Relaxed point defects in Zr4Si2Mn3Fe3 (P-6m2)

Each is one defect in a periodic cell, named by the atoms that it adds and removes. Nearby atoms may have rearranged, and its site needn't be the most stable one. Unless it was free, the lattice is the bulk crystal's, which may come from another functional.

One Zr vacancy (Fe12Mn12Si8Zr15, net moment 24.4 μB), relaxed in r2SCAN:
47
Lattice="-5.0757 0 8.2319 -5.0757 0 -8.2319 5.0757 -8.6555 0" pbc="T T T"
Si -5.13 -0.026 -6.161
Si -2.538 -4.305 -6.148
Fe -0.012 -7.196 -4.139
Fe -3.827 -5.063 -4.119
Fe -1.249 -5.063 -4.119
Fe -2.538 -2.857 -4.113
Fe -3.819 -0.757 -4.132
Fe -6.382 -0.742 -4.124
Zr -2.538 -7.223 -2.609
Zr -5.08 -2.902 -2.601
Zr 0.004 -2.902 -2.601
Si 0.006 -8.652 -2.119
Si -2.538 -4.317 -2.094
Zr -5.105 -5.774 -1.556
Zr 0.029 -5.774 -1.556
Zr -2.538 -1.428 -1.584
Zr -7.614 -1.446 -1.545
Mn -3.813 -7.909 -0.058
Mn -1.262 -7.909 -0.058
Mn 1.283 -7.887 -0.029
Mn 3.792 -7.887 -0.029
Mn -2.538 -5.771 -0.03
Mn 2.538 -5.78 0.01
Mn -6.332 -3.556 0.017
Mn -3.816 -3.567 -0.012
Mn -1.26 -3.567 -0.012
Mn 1.257 -3.556 0.017
Mn -5.072 -1.45 -0.011
Mn -0.004 -1.45 -0.011
Zr -2.538 -1.436 1.545
Zr -4.899 -5.864 1.649
Zr -0.177 -5.864 1.649
Zr -7.614 -1.247 1.655
Si -2.538 -4.273 2.089
Si -5.021 -0.026 2.07
Zr 2.538 -7.202 2.588
Zr -5.088 -2.9 2.579
Zr 0.013 -2.9 2.579
Fe 0.012 -7.196 4.093
Fe -3.834 -5.03 4.121
Fe -1.242 -5.03 4.121
Fe -2.538 -2.854 4.123
Fe -6.332 -0.757 4.1
Fe -3.769 -0.742 4.108
Zr -2.538 -7.207 5.4
Si -0.006 -8.652 6.113
Si -2.538 -4.321 6.151

One Mn vacancy (Fe12Mn11Si8Zr16, net moment 26.4 μB), relaxed in r2SCAN:
47
Lattice="-5.0757 0 8.2319 -5.0757 0 -8.2319 5.0757 -8.6555 0" pbc="T T T"
Si -2.538 -4.333 -6.152
Si -5.089 -0.005 -6.139
Fe 0 -7.195 -4.116
Fe -3.826 -5.065 -4.135
Fe -1.25 -5.065 -4.135
Fe -2.538 -2.859 -4.129
Fe -6.365 -0.732 -4.109
Fe -3.787 -0.732 -4.123
Zr -2.538 -7.215 -2.593
Zr 2.538 -7.234 -2.602
Zr -5.072 -2.901 -2.603
Zr -0.004 -2.901 -2.603
Si -2.538 -4.299 -2.117
Si -5.062 -0.005 -2.093
Zr -5.083 -5.783 -1.586
Zr 0.008 -5.783 -1.586
Zr -7.614 -1.455 -1.569
Zr -2.538 -1.438 -1.563
Mn -3.804 -7.902 0
Mn -1.272 -7.902 0
Mn 1.285 -7.899 0
Mn 3.791 -7.899 0
Mn 2.538 -5.786 0
Mn -6.315 -3.578 0
Mn -3.789 -3.643 0
Mn -1.287 -3.643 0
Mn 1.239 -3.578 0
Mn -5.053 -1.463 0
Mn -0.023 -1.463 0
Zr -5.083 -5.783 1.586
Zr 0.008 -5.783 1.586
Zr -7.614 -1.455 1.569
Zr -2.538 -1.438 1.563
Si -2.538 -4.299 2.117
Si -5.062 -0.005 2.093
Zr -2.538 -7.215 2.593
Zr 2.538 -7.234 2.602
Zr -5.072 -2.901 2.603
Zr -0.004 -2.901 2.603
Fe 0 -7.195 4.116
Fe -3.826 -5.065 4.135
Fe -1.25 -5.065 4.135
Fe -2.538 -2.859 4.129
Fe -6.365 -0.732 4.109
Fe -3.787 -0.732 4.123
Si -5.089 -0.005 6.139
Si -2.538 -4.333 6.152

One Fe vacancy (Fe11Mn12Si8Zr16, net moment 20.4 μB), relaxed in r2SCAN:
47
Lattice="-5.0757 0 8.2319 -5.0757 0 -8.2319 5.0757 -8.6555 0" pbc="T T T"
Si -5.076 -0.026 -6.167
Si -2.542 -4.328 -6.149
Fe -3.824 -5.059 -4.116
Fe -1.236 -5.046 -4.116
Fe -2.552 -2.852 -4.116
Fe -6.345 -0.704 -4.116
Fe -3.806 -0.704 -4.116
Zr -2.573 -7.225 -2.596
Zr 2.573 -7.225 -2.596
Zr -5.076 -2.902 -2.597
Zr 0 -2.903 -2.604
Si -2.542 -4.328 -2.083
Si -5.076 -0.026 -2.065
Zr 0 -5.762 -1.561
Zr -7.613 -1.447 -1.557
Zr -2.538 -1.447 -1.557
Zr -5.076 -5.769 -1.545
Mn -3.791 -7.902 -0.007
Mn -1.284 -7.902 0.007
Mn 1.284 -7.902 0.007
Mn 3.791 -7.902 -0.007
Mn -2.538 -5.786 0
Mn 2.538 -5.786 0
Mn -6.332 -3.581 0.009
Mn -3.82 -3.581 0.009
Mn -1.256 -3.581 -0.009
Mn 1.256 -3.581 -0.009
Mn -5.076 -1.466 0.009
Mn 0 -1.466 -0.009
Zr 0 -5.769 1.545
Zr -5.076 -5.762 1.561
Zr -7.614 -1.447 1.557
Zr -2.537 -1.447 1.557
Si -2.534 -4.328 2.083
Si -5.076 -0.004 2.089
Zr -2.503 -7.225 2.596
Zr 2.503 -7.225 2.596
Zr -5.076 -2.903 2.604
Zr 0 -2.902 2.597
Fe 0 -7.192 4.116
Fe -1.251 -5.059 4.116
Fe -3.84 -5.046 4.116
Fe -2.524 -2.852 4.116
Fe -6.364 -0.735 4.116
Fe -3.788 -0.735 4.116
Si -2.534 -4.328 6.149
Si -5.076 -0.004 6.143

One Si vacancy (Fe12Mn12Si7Zr16, net moment 22.4 μB), relaxed in r2SCAN:
47
Lattice="-5.0757 0 8.2319 -5.0757 0 -8.2319 5.0757 -8.6555 0" pbc="T T T"
Si -2.538 -4.324 -6.146
Fe 0 -7.21 -4.186
Fe -3.826 -5.062 -4.113
Fe -1.253 -5.069 -4.11
Fe -2.539 -2.869 -4.117
Fe -6.359 -0.739 -4.141
Fe -3.793 -0.739 -4.141
Zr -2.534 -7.221 -2.607
Zr 2.534 -7.221 -2.607
Zr -5.076 -2.913 -2.605
Zr 0 -2.911 -2.606
Si 0 -8.647 -2.094
Si -2.54 -4.329 -2.079
Zr 0 -5.77 -1.562
Zr -7.607 -1.453 -1.569
Zr -2.544 -1.453 -1.569
Zr -5.076 -5.781 -1.539
Mn -3.79 -7.945 0.021
Mn -1.274 -7.892 0.002
Mn 1.274 -7.892 0.002
Mn 3.79 -7.945 0.021
Mn -2.537 -5.781 0.005
Mn 2.537 -5.781 0.005
Mn -6.332 -3.569 0.004
Mn -3.819 -3.569 0.004
Mn -1.258 -3.559 0.004
Mn 1.258 -3.559 0.004
Mn -5.076 -1.455 -0.002
Mn 0 -1.432 -0.033
Zr 0 -5.765 1.563
Zr -5.076 -5.748 1.569
Zr -7.585 -1.454 1.581
Zr -2.566 -1.454 1.581
Si 0 -8.653 2.085
Si -2.538 -4.324 2.085
Zr -2.508 -7.216 2.6
Zr 2.508 -7.216 2.6
Zr -5.076 -2.906 2.604
Zr 0 -2.909 2.594
Fe 0 -7.199 4.113
Fe -3.823 -5.069 4.122
Fe -1.249 -5.062 4.119
Fe -2.536 -2.869 4.114
Fe -6.36 -0.74 4.115
Fe -3.792 -0.74 4.115
Si -5.076 0.001 6.126
Si -2.536 -4.329 6.153
